Relaxed surfaces of TeS2 (R-3m)

Miller indices refer to the conventional cell with roughly a = 3.8 Å, c = 18.5 Å. A slab's termination, or an adsorbate's site, needn't be the most stable one. Unless it was free, the lattice is the bulk crystal's, which may come from another functional.

A (0001) slab (6 S and 3 Te atoms), relaxed in r2SCAN+rVV10:
9
Lattice="3.7944 0 0 -1.8972 3.2861 0 0 0 29.3539" pbc="T T F"
S 0 0 7.131
Te 0 2.191 8.676
S 1.897 1.095 10.224
S 0 2.191 13.13
Te 1.897 1.095 14.677
S 0 0 16.224
S 1.897 1.095 19.13
Te 0 0 20.678
S 0 2.191 22.222

A (1 0 -1 10) slab (20 S and 10 Te atoms), relaxed in r2SCAN+rVV10 with the first 14 atoms held:
30
Lattice="3.7944 0 0 0 12.4897 0 0 0 30.1289" pbc="T T F"
S 1.897 2.666 11.867
S 0 8.867 11.947
Te 0 0.962 12.696
S 0 5.547 13.446
S 1.897 11.749 13.526
Te 1.897 3.844 14.275
S 1.897 8.429 15.024
S 0 2.141 15.104
Te 0 6.726 15.854
S 0 11.311 16.603
S 1.897 5.023 16.683
Te 1.897 9.608 17.433
S 1.897 1.703 18.182
S 0 7.904 18.262
S 0 6.542 7.118
Te 1.897 4.603 8.037
S 1.897 9.326 8.585
S 0 3.075 8.747
Te 0 7.669 9.258
S 1.897 5.791 10.129
S 0 12.283 10.363
Te 1.897 10.525 11.225
Te 0 0.045 18.903
S 1.897 10.777 19.765
S 0 4.779 20
Te 1.897 2.901 20.871
S 1.897 7.495 21.382
S 0 1.244 21.544
Te 0 5.967 22.092
S 1.897 4.028 23.011
